Relaxed structures from a DFT study of CH3CHC adsorbed on Ni(111)

They can include metastable forms and reference structures, such as a clean host or a free molecule. Learned potentials proposed many of the starting structures, and made any amorphous part.

A slab (C3H4Ni64, net moment 38.5 μB), relaxed in rev-vdW-DF2 with the first 32 atoms held:
71
Lattice="9.8909 0 0 -4.9455 8.5658 0 0 0 22.5" pbc="T T F"
Ni 0 0 6
Ni 2.473 0 6
Ni 4.946 0 6
Ni 7.418 0 6
Ni -1.236 2.141 6
Ni 1.236 2.141 6
Ni 3.709 2.141 6
Ni 6.182 2.141 6
Ni -2.473 4.283 6
Ni 0 4.283 6
Ni 2.473 4.283 6
Ni 4.946 4.283 6
Ni -3.709 6.424 6
Ni -1.236 6.424 6
Ni 1.236 6.424 6
Ni 3.709 6.424 6
Ni 0 1.428 8.019
Ni 2.473 1.428 8.019
Ni 4.946 1.428 8.019
Ni 7.418 1.428 8.019
Ni -1.236 3.569 8.019
Ni 1.236 3.569 8.019
Ni 3.709 3.569 8.019
Ni 6.182 3.569 8.019
Ni -2.473 5.71 8.019
Ni 0 5.71 8.019
Ni 2.473 5.71 8.019
Ni 4.946 5.71 8.019
Ni -3.709 7.852 8.019
Ni -1.236 7.852 8.019
Ni 1.236 7.852 8.019
Ni 3.709 7.852 8.019
Ni 1.24 0.71 10.03
Ni 3.711 0.721 10.047
Ni 6.186 0.721 10.038
Ni 8.656 0.712 10.03
Ni 2.481 2.846 10.046
Ni 0.003 2.852 10.031
Ni 4.947 2.851 10.027
Ni 7.418 2.851 10.033
Ni -1.234 4.991 10.027
Ni 1.243 4.992 10.024
Ni 3.721 4.987 10.04
Ni 6.185 4.988 10.031
Ni -2.468 7.133 10.03
Ni 0.004 7.14 10.025
Ni 2.478 7.135 10.032
Ni 4.95 7.13 10.031
Ni -1.229 2.133 12.031
Ni 1.211 2.131 12.029
Ni -2.438 4.294 12.023
Ni 0.006 4.28 12.028
Ni 2.45 4.298 12.012
Ni -3.705 6.42 12.029
Ni -1.23 6.42 12.026
Ni 1.241 6.419 12.027
Ni 3.714 6.419 12.032
Ni -2.488 8.537 12.024
Ni 0.012 8.529 12.014
Ni 2.481 8.56 12.03
Ni 4.942 8.555 12.032
Ni 3.646 2.101 12.127
Ni 6.216 2.135 12.105
Ni 4.967 4.297 12.104
C 4.966 2.852 13.263
C 4.143 2.408 14.282
H 5.106 0.502 14.629
H 3.424 3.126 14.699
C 4.389 1.181 15.116
H 3.452 0.635 15.3
H 4.8 1.475 16.098

A slab (C3H4Ni64, net moment 38.5 μB), relaxed in rev-vdW-DF2 with the first 32 atoms held:
71
Lattice="9.8909 0 0 -4.9455 8.5658 0 0 0 22.5" pbc="T T F"
Ni 0 0 6
Ni 2.473 0 6
Ni 4.946 0 6
Ni 7.418 0 6
Ni -1.236 2.141 6
Ni 1.236 2.141 6
Ni 3.709 2.141 6
Ni 6.182 2.141 6
Ni -2.473 4.283 6
Ni 0 4.283 6
Ni 2.473 4.283 6
Ni 4.946 4.283 6
Ni -3.709 6.424 6
Ni -1.236 6.424 6
Ni 1.236 6.424 6
Ni 3.709 6.424 6
Ni 0 1.428 8.019
Ni 2.473 1.428 8.019
Ni 4.946 1.428 8.019
Ni 7.418 1.428 8.019
Ni -1.236 3.569 8.019
Ni 1.236 3.569 8.019
Ni 3.709 3.569 8.019
Ni 6.182 3.569 8.019
Ni -2.473 5.71 8.019
Ni 0 5.71 8.019
Ni 2.473 5.71 8.019
Ni 4.946 5.71 8.019
Ni -3.709 7.852 8.019
Ni -1.236 7.852 8.019
Ni 1.236 7.852 8.019
Ni 3.709 7.852 8.019
Ni 1.243 0.704 10.043
Ni 6.191 0.714 10.027
Ni 8.668 0.71 10.036
Ni 0.007 2.849 10.027
Ni 2.482 2.848 10.028
Ni 4.954 2.855 10.03
Ni 7.426 2.854 10.028
Ni -1.232 4.996 10.026
Ni 1.244 4.994 10.031
Ni 3.72 4.995 10.032
Ni 6.19 5.003 10.036
Ni -2.471 7.139 10.044
Ni 0.005 7.139 10.028
Ni 2.481 7.139 10.031
Ni 4.951 7.136 10.026
Ni 3.705 0.705 10.054
Ni 4.987 0.003 12.023
Ni 7.429 0.003 12.027
Ni -1.225 2.138 12.025
Ni 6.2 2.145 12.03
Ni 1.243 2.174 12.015
Ni 3.738 2.163 12.028
Ni -2.464 4.285 12.024
Ni 0.008 4.28 12.027
Ni 2.481 4.281 12.03
Ni 4.96 4.28 12.029
Ni -1.199 6.403 12.015
Ni 1.246 6.42 12.028
Ni 3.684 6.404 12.028
Ni 2.559 0.045 12.142
Ni 6.171 6.404 12.106
Ni 4.933 8.556 12.1
C -3.709 7.838 13.267
C -2.899 8.321 14.279
H -1.748 6.523 14.63
H 1.795 0.739 14.699
C -1.963 7.489 15.111
H -1.014 8.02 15.285
H -2.417 7.295 16.099
